Relaxed structures: Cmcm ZrSi2(010) on R-3m LaCuO2(01-12)

5 cells of ZrSi2(010) on 3 of LaCuO2(01-12), with [100] along [2-1-10]; the film is strained by +4.1% and −0.9% in the plane and −1.2% along its normal. The learned potential PET-MAD placed the film on the substrate, for up to three pairs of terminations. DFT then relaxed up to 6 Å on each side of the interface, with the rest of the substrate held and the rest of the film rigid, and the same atoms of each slab alone.

The interface (18 Cu, 18 La, 36 O, 40 Si and 20 Zr atoms), relaxed in r2SCAN+rVV10:
132
Lattice="3.8319 0 0 0 18.1618 0 0 0 44.8" pbc="T T F"
O 0.004 4.649 7.024
O 0.004 10.703 7.024
O 0.004 16.757 7.024
La 1.919 5.849 7.508
La 1.919 11.903 7.508
La 1.919 17.957 7.508
Cu 0.006 2.964 7.599
Cu 0.006 9.018 7.599
Cu 0.006 15.072 7.599
O 0.005 1.242 8.103
O 0.005 7.296 8.103
O 0.005 13.35 8.103
O 1.921 5.856 9.857
O 1.921 11.91 9.857
O 1.921 17.964 9.857
La 0 1.182 10.501
Cu 1.92 4.185 10.527
La 0 7.236 10.501
Cu 1.92 10.239 10.527
La 0 13.29 10.501
Cu 1.92 16.293 10.527
O 1.917 2.508 11.172
O 1.917 8.562 11.172
O 1.917 14.616 11.172
O 0 1.064 12.935
O 0 7.118 12.935
O 0 13.172 12.935
La 1.916 2.416 13.593
Cu 0 5.443 13.593
La 1.916 8.47 13.593
Cu 0 11.497 13.593
La 1.916 14.524 13.593
Cu 0 17.551 13.593
O 0 3.768 14.25
O 0 9.822 14.25
O 0 15.876 14.25
O 1.916 2.276 16.024
O 1.916 8.33 16.024
O 1.916 14.384 16.024
Cu 1.916 0.602 16.682
La 0 3.628 16.682
Cu 1.916 6.655 16.682
La 0 9.682 16.682
Cu 1.916 12.709 16.682
La 0 15.736 16.682
O 1.916 4.981 17.339
O 1.916 11.034 17.339
O 1.916 17.088 17.339
O 0 3.422 19.107
O 3.831 9.515 19.121
O 3.831 15.595 19.064
Cu 3.831 13.873 19.434
Cu 0 7.794 19.563
Cu 3.831 1.728 19.655
La 1.916 4.712 19.822
La 1.915 10.823 19.835
La 1.915 16.924 19.752
O 3.831 12.243 20.125
O 0.001 6.141 20.227
O 3.831 0.082 20.349
O 1.915 11.657 22.139
O 1.914 16.689 22.12
O 1.917 5.191 22.207
La 3.83 13.03 22.422
La 0.001 6.503 22.574
La 3.83 18.145 22.711
O 1.914 1.49 22.768
O 1.917 8.188 22.964
O 1.915 13.852 23.778
Cu 1.914 11.237 23.993
Cu 1.915 16.119 23.999
Cu 1.915 4.526 24.11
Si 1.913 2.249 24.234
Si 1.916 8.292 24.591
Si 1.915 14.187 25.419
Si 3.83 11.701 25.492
Si 3.831 15.924 25.486
Si 3.83 1.585 25.639
Si 3.831 4.623 25.567
Si 1.915 17.803 25.622
Si 1.916 6.255 25.669
Si 1.915 10.165 25.927
Zr 3.831 13.866 27.491
Zr 3.831 6.589 27.736
Zr 3.831 17.538 27.7
Zr 3.831 3.023 27.894
Zr 3.831 10.295 27.881
Si 1.915 1.194 28.438
Si 1.915 8.425 28.401
Si 1.915 15.686 28.424
Si 1.915 4.814 28.459
Si 1.915 12.105 28.453
Si 1.915 2.99 30.025
Si 1.915 6.623 30.025
Si 1.915 10.255 30.025
Si 1.915 13.887 30.025
Si 1.915 17.52 30.025
Zr 3.83 1.175 30.785
Zr 3.83 4.807 30.785
Zr 3.83 8.439 30.785
Zr 3.83 12.072 30.785
Zr 3.83 15.704 30.785
Si 1.915 1.173 32.895
Si 3.828 2.99 32.919
Si 1.915 4.805 32.895
Si 3.828 6.623 32.919
Si 1.915 8.438 32.895
Si 3.828 10.255 32.919
Si 1.915 12.07 32.895
Si 3.828 13.888 32.919
Si 1.915 15.702 32.895
Si 3.828 17.52 32.919
Zr 1.913 2.99 35.006
Zr 1.913 6.623 35.006
Zr 1.913 10.255 35.006
Zr 1.913 13.887 35.006
Zr 1.913 17.52 35.006
Si 3.828 1.174 35.881
Si 3.828 4.807 35.881
Si 3.828 8.439 35.881
Si 3.828 12.071 35.881
Si 3.828 15.704 35.881
Si 3.825 2.993 37.592
Si 3.825 6.625 37.592
Si 3.825 10.257 37.592
Si 3.825 13.89 37.592
Si 3.825 17.522 37.592
Zr 1.907 1.176 37.865
Zr 1.907 4.809 37.865
Zr 1.907 8.441 37.865
Zr 1.907 12.073 37.865
Zr 1.907 15.706 37.865

The strained slab of Cmcm ZrSi2(010) alone (40 Si and 20 Zr atoms), relaxed in r2SCAN+rVV10:
60
Lattice="3.8319 0 0 0 18.1618 0 0 0 26.88" pbc="T T F"
Si 0.027 2.864 7.184
Si 1.133 14.071 7.49
Si 1.94 6.412 7.637
Si 1.949 10.668 7.602
Si 0.023 5.07 8.016
Si 0.035 12.04 8.021
Si 0.061 16.137 8.036
Si 1.977 17.591 8.148
Si 1.944 1.832 8.164
Si 1.948 8.551 8.546
Zr 0.009 10.307 10.133
Zr 3.791 13.987 10.095
Zr 0.017 3.069 10.158
Zr 0.015 6.731 10.162
Zr 0.01 17.58 10.332
Si 1.933 1.263 10.805
Si 1.93 4.882 10.813
Si 1.901 12.155 10.826
Si 1.904 15.767 10.868
Si 1.927 8.518 10.963
Si 1.919 3.063 12.438
Si 1.919 6.695 12.438
Si 1.919 10.327 12.438
Si 1.919 13.96 12.438
Si 1.919 17.592 12.438
Zr 0.002 1.247 13.198
Zr 0.002 4.88 13.198
Zr 0.002 8.512 13.198
Zr 0.002 12.144 13.198
Zr 0.002 15.777 13.198
Si 1.919 1.245 15.309
Si 0 3.063 15.332
Si 1.919 4.878 15.309
Si 0 6.695 15.332
Si 1.919 8.51 15.309
Si 0 10.328 15.332
Si 1.919 12.142 15.309
Si 0 13.96 15.332
Si 1.919 15.775 15.309
Si 0 17.592 15.332
Zr 1.917 3.063 17.419
Zr 1.917 6.695 17.419
Zr 1.917 10.328 17.419
Zr 1.917 13.96 17.419
Zr 1.917 17.592 17.419
Si 0 1.247 18.294
Si 0 4.879 18.294
Si 0 8.511 18.294
Si 0 12.144 18.294
Si 0 15.776 18.294
Si 3.829 3.065 20.005
Si 3.829 6.697 20.005
Si 3.829 10.33 20.005
Si 3.829 13.962 20.005
Si 3.829 17.595 20.005
Zr 1.911 1.249 20.279
Zr 1.911 4.881 20.279
Zr 1.911 8.514 20.279
Zr 1.911 12.146 20.279
Zr 1.911 15.778 20.279

The interface (18 Cu, 18 La, 36 O, 40 Si and 20 Zr atoms), relaxed in r2SCAN+rVV10:
132
Lattice="3.8319 0 0 0 18.1618 0 0 0 44.8" pbc="T T F"
O 0.004 4.649 6.925
O 0.004 10.703 6.925
O 0.004 16.757 6.925
La 1.919 5.849 7.41
La 1.919 11.903 7.41
La 1.919 17.957 7.41
Cu 0.006 2.964 7.501
Cu 0.006 9.018 7.501
Cu 0.006 15.072 7.501
O 0.005 1.242 8.005
O 0.005 7.296 8.005
O 0.005 13.35 8.005
O 1.921 5.856 9.759
O 1.921 11.91 9.759
O 1.921 17.964 9.759
La 0 1.182 10.403
Cu 1.92 4.185 10.429
La 0 7.236 10.403
Cu 1.92 10.239 10.429
La 0 13.29 10.403
Cu 1.92 16.293 10.429
O 1.917 2.508 11.074
O 1.917 8.562 11.074
O 1.917 14.616 11.074
O 0 1.064 12.837
O 0 7.118 12.837
O 0 13.172 12.837
La 1.916 2.416 13.495
Cu 0 5.443 13.495
La 1.916 8.47 13.495
Cu 0 11.497 13.495
La 1.916 14.524 13.495
Cu 0 17.551 13.495
O 0 3.768 14.152
O 0 9.822 14.152
O 0 15.876 14.152
O 1.916 2.276 15.926
O 1.916 8.33 15.926
O 1.916 14.384 15.926
Cu 1.916 0.602 16.584
La 0 3.628 16.584
Cu 1.916 6.655 16.584
La 0 9.682 16.584
Cu 1.916 12.709 16.584
La 0 15.736 16.584
O 1.916 4.981 17.241
O 1.916 11.034 17.241
O 1.916 17.088 17.241
O 3.831 3.63 19.044
O 3.83 9.472 18.983
O 3.831 15.743 19.043
Cu 3.83 14.03 19.532
La 1.914 10.909 19.614
Cu 3.83 1.953 19.697
La 1.915 4.947 19.672
Cu 3.83 7.844 19.725
La 1.914 17.083 19.709
O 3.83 12.335 20.065
O 3.83 0.288 20.352
O 3.83 6.204 20.513
O 1.913 11.32 21.894
O 1.913 16.967 22.167
La 3.828 12.582 22.526
Cu 1.912 9.757 22.716
La 3.828 0.229 22.826
La 3.827 6.829 22.929
Cu 1.912 15.338 22.922
Cu 1.911 3.52 23.186
O 1.912 1.701 23.308
O 1.911 5.341 23.326
O 1.911 8.13 23.43
O 1.912 13.623 23.526
Zr 1.911 8.952 25.446
Zr 1.911 1.719 25.477
Zr 1.911 5.285 25.528
Zr 1.911 12.692 25.527
Si 3.827 10.837 25.641
Zr 1.911 16.295 25.61
Si 3.827 18.088 25.956
Si 3.827 3.519 26.107
Si 3.827 7.133 26.122
Si 3.827 14.469 26.168
Si 3.827 9.074 27.563
Si 3.827 12.524 27.603
Si 3.827 1.696 27.667
Si 3.827 5.34 27.711
Si 3.827 16.308 27.695
Zr 1.911 3.526 28.503
Zr 1.911 7.194 28.467
Zr 1.911 10.796 28.509
Zr 1.911 14.428 28.482
Zr 1.911 18.082 28.504
Si 1.908 1.727 30.615
Si 3.828 3.541 30.592
Si 1.908 5.359 30.615
Si 3.828 7.174 30.592
Si 1.908 8.991 30.615
Si 3.828 10.806 30.592
Si 1.908 12.624 30.615
Si 3.828 14.438 30.592
Si 1.908 16.256 30.615
Si 3.828 18.071 30.592
Zr 3.826 1.726 32.727
Zr 3.826 5.359 32.727
Zr 3.826 8.991 32.727
Zr 3.826 12.623 32.727
Zr 3.826 16.256 32.727
Si 1.911 3.542 33.483
Si 1.911 7.175 33.483
Si 1.911 10.807 33.483
Si 1.911 14.44 33.483
Si 1.911 18.072 33.483
Si 1.908 1.728 35.064
Si 1.908 5.36 35.064
Si 1.908 8.993 35.064
Si 1.908 12.625 35.064
Si 1.908 16.257 35.064
Zr 3.824 3.542 35.749
Zr 3.824 7.175 35.749
Zr 3.824 10.807 35.749
Zr 3.824 14.439 35.749
Zr 3.824 18.072 35.749
Si 3.829 1.73 37.918
Si 1.905 3.537 37.894
Si 3.829 5.363 37.918
Si 1.905 7.17 37.894
Si 3.829 8.995 37.918
Si 1.905 10.802 37.894
Si 3.829 12.627 37.918
Si 1.905 14.434 37.894
Si 3.829 16.26 37.918
Si 1.905 18.067 37.894

The strained slab of Cmcm ZrSi2(010) alone (40 Si and 20 Zr atoms), relaxed in r2SCAN+rVV10:
60
Lattice="3.8319 0 0 0 18.1618 0 0 0 25.6" pbc="T T F"
Zr 1.908 1.78 6.639
Zr 1.908 5.412 6.639
Zr 1.908 9.045 6.639
Zr 1.908 12.677 6.639
Zr 1.908 16.31 6.639
Si 3.823 3.596 6.886
Si 3.823 7.228 6.886
Si 3.823 10.861 6.886
Si 3.823 14.493 6.886
Si 3.823 18.126 6.886
Si 3.825 1.78 8.646
Si 3.825 5.412 8.646
Si 3.825 9.044 8.646
Si 3.825 12.677 8.646
Si 3.825 16.309 8.646
Zr 1.909 3.596 9.522
Zr 1.909 7.228 9.522
Zr 1.909 10.861 9.522
Zr 1.909 14.493 9.522
Zr 1.909 18.125 9.522
Si 1.907 1.78 11.634
Si 3.827 3.595 11.611
Si 1.907 5.412 11.634
Si 3.827 7.227 11.611
Si 1.907 9.044 11.634
Si 3.827 10.859 11.611
Si 1.907 12.677 11.634
Si 3.827 14.492 11.611
Si 1.907 16.309 11.634
Si 3.827 18.124 11.611
Zr 3.824 1.779 13.746
Zr 3.824 5.412 13.746
Zr 3.824 9.044 13.746
Zr 3.824 12.676 13.746
Zr 3.824 16.309 13.746
Si 1.909 3.595 14.502
Si 1.909 7.228 14.502
Si 1.909 10.86 14.502
Si 1.909 14.493 14.502
Si 1.909 18.125 14.502
Si 1.907 1.781 16.083
Si 1.907 5.413 16.083
Si 1.907 9.046 16.083
Si 1.907 12.678 16.083
Si 1.907 16.311 16.083
Zr 3.822 3.595 16.768
Zr 3.822 7.228 16.768
Zr 3.822 10.86 16.768
Zr 3.822 14.492 16.768
Zr 3.822 18.125 16.768
Si 3.828 1.784 18.937
Si 1.904 3.59 18.913
Si 3.828 5.416 18.937
Si 1.904 7.223 18.913
Si 3.828 9.048 18.937
Si 1.904 10.855 18.913
Si 3.828 12.681 18.937
Si 1.904 14.487 18.913
Si 3.828 16.313 18.937
Si 1.904 18.12 18.913

The interface (18 Cu, 18 La, 36 O, 40 Si and 20 Zr atoms), relaxed in r2SCAN+rVV10:
132
Lattice="3.8319 0 0 0 18.1618 0 0 0 44.8" pbc="T T F"
O 0.004 4.649 6.886
O 0.004 10.703 6.886
O 0.004 16.757 6.886
La 1.919 5.849 7.37
La 1.919 11.903 7.37
La 1.919 17.957 7.37
Cu 0.006 2.964 7.462
Cu 0.006 9.018 7.462
Cu 0.006 15.072 7.462
O 0.005 1.242 7.966
O 0.005 7.296 7.966
O 0.005 13.35 7.966
O 1.921 5.856 9.72
O 1.921 11.91 9.72
O 1.921 17.964 9.72
La 0 1.182 10.364
Cu 1.92 4.185 10.39
La 0 7.236 10.364
Cu 1.92 10.239 10.39
La 0 13.29 10.364
Cu 1.92 16.293 10.39
O 1.917 2.508 11.035
O 1.917 8.562 11.035
O 1.917 14.616 11.035
O 0 1.064 12.798
O 0 7.118 12.798
O 0 13.172 12.798
La 1.916 2.416 13.456
Cu 0 5.443 13.456
La 1.916 8.47 13.456
Cu 0 11.497 13.456
La 1.916 14.524 13.456
Cu 0 17.551 13.456
O 0 3.768 14.113
O 0 9.822 14.113
O 0 15.876 14.113
O 1.916 2.276 15.887
O 1.916 8.33 15.887
O 1.916 14.384 15.887
Cu 1.916 0.602 16.545
La 0 3.628 16.545
Cu 1.916 6.655 16.545
La 0 9.682 16.545
Cu 1.916 12.709 16.545
La 0 15.736 16.545
O 1.916 4.981 17.202
O 1.916 11.034 17.202
O 1.916 17.088 17.202
O 0.001 9.494 18.93
O 0.001 3.479 19.036
O 0.001 15.632 18.98
Cu 0.001 13.933 19.527
Cu 0.001 7.834 19.569
La 1.916 10.831 19.597
Cu 0.001 1.802 19.658
La 1.916 4.834 19.745
La 1.917 16.938 19.656
O 0.001 12.257 20.12
O 0.001 0.141 20.349
O 0.001 6.226 20.329
O 1.917 10.843 21.904
O 1.917 16.634 22.102
O 1.917 5 22.155
La 0.001 12.217 22.505
La 0.001 18.119 22.737
La 0.001 6.42 22.753
Cu 1.917 15.03 22.944
O 1.917 1.168 23.433
Cu 1.918 3.53 23.453
O 1.917 7.88 23.493
O 1.917 13.283 23.505
Cu 1.917 9.911 23.57
Si 0.002 3.283 24.787
Si 0.002 10.233 24.965
Zr 1.918 1.357 25.531
Zr 1.918 8.286 25.647
Zr 1.918 12.146 25.705
Si 0.002 13.989 25.672
Si 0.002 6.487 25.832
Si 0.002 17.684 25.805
Zr 1.918 4.738 26.02
Zr 1.918 15.799 25.965
Si 0.002 1.142 27.928
Si 0.002 8.404 27.925
Si 1.918 10.218 27.862
Si 0.002 12.066 27.905
Si 1.918 2.937 27.991
Si 0.002 4.759 28.039
Si 1.918 13.896 28.02
Si 0.002 15.677 28.017
Si 1.918 17.521 28.027
Si 1.918 6.613 28.075
Zr 0.002 2.961 30.131
Zr 0.002 6.593 30.131
Zr 0.002 10.226 30.131
Zr 0.002 13.858 30.131
Zr 0.002 17.49 30.131
Si 1.919 1.145 30.888
Si 1.919 4.777 30.888
Si 1.919 8.409 30.888
Si 1.919 12.042 30.888
Si 1.919 15.674 30.888
Si 1.92 2.961 32.445
Si 1.92 6.593 32.445
Si 1.92 10.226 32.445
Si 1.92 13.858 32.445
Si 1.92 17.49 32.445
Zr 0.003 1.145 33.205
Zr 0.003 4.778 33.205
Zr 0.003 8.41 33.205
Zr 0.003 12.042 33.205
Zr 0.003 15.675 33.205
Si 1.92 1.146 35.331
Si 1.92 4.778 35.331
Si 1.92 8.411 35.331
Si 1.92 12.043 35.331
Si 1.92 15.675 35.331
Si 0.004 2.961 35.369
Si 0.004 6.593 35.369
Si 0.004 10.225 35.369
Si 0.004 13.858 35.369
Si 0.004 17.49 35.369
Zr 1.918 2.959 37.451
Zr 1.918 6.592 37.451
Zr 1.918 10.224 37.451
Zr 1.918 13.856 37.451
Zr 1.918 17.489 37.451
Si 0.003 1.143 37.957
Si 0.003 4.775 37.957
Si 0.003 8.407 37.957
Si 0.003 12.04 37.957
Si 0.003 15.672 37.957

The strained slab of Cmcm ZrSi2(010) alone (40 Si and 20 Zr atoms), relaxed in r2SCAN+rVV10:
60
Lattice="3.8319 0 0 0 18.1618 0 0 0 25.6" pbc="T T F"
Si 3.821 2.325 6.547
Si 3.821 13.221 6.546
Si 3.821 5.956 6.553
Si 3.821 9.59 6.556
Si 3.821 16.854 6.559
Zr 1.906 0.51 7.015
Zr 1.906 4.14 7.016
Zr 1.906 7.773 7.015
Zr 1.906 11.407 7.016
Zr 1.906 15.036 7.015
Si 3.821 0.507 9.112
Si 3.822 4.141 9.112
Si 3.822 7.773 9.112
Si 3.822 11.405 9.112
Si 3.822 15.038 9.112
Si 1.905 2.324 9.157
Si 1.905 5.956 9.157
Si 1.905 9.589 9.156
Si 1.905 13.221 9.157
Si 1.905 16.854 9.156
Zr 3.822 2.324 11.267
Zr 3.822 5.956 11.267
Zr 3.822 9.588 11.267
Zr 3.822 13.221 11.267
Zr 3.822 16.853 11.267
Si 1.907 0.508 12.024
Si 1.907 4.14 12.024
Si 1.907 7.772 12.024
Si 1.907 11.405 12.024
Si 1.907 15.037 12.024
Si 1.908 2.324 13.581
Si 1.908 5.956 13.581
Si 1.908 9.589 13.581
Si 1.908 13.221 13.581
Si 1.908 16.853 13.581
Zr 3.823 0.508 14.341
Zr 3.823 4.141 14.341
Zr 3.823 7.773 14.341
Zr 3.823 11.405 14.341
Zr 3.823 15.038 14.341
Si 1.908 0.509 16.467
Si 3.824 2.324 16.505
Si 1.908 4.141 16.467
Si 3.824 5.956 16.505
Si 1.908 7.774 16.467
Si 3.824 9.588 16.505
Si 1.908 11.406 16.467
Si 3.824 13.221 16.505
Si 1.908 15.038 16.467
Si 3.824 16.853 16.505
Zr 1.906 2.322 18.587
Zr 1.906 5.955 18.587
Zr 1.906 9.587 18.587
Zr 1.906 13.219 18.587
Zr 1.906 16.852 18.587
Si 3.823 0.506 19.093
Si 3.823 4.138 19.093
Si 3.823 7.77 19.093
Si 3.823 11.403 19.093
Si 3.823 15.035 19.093
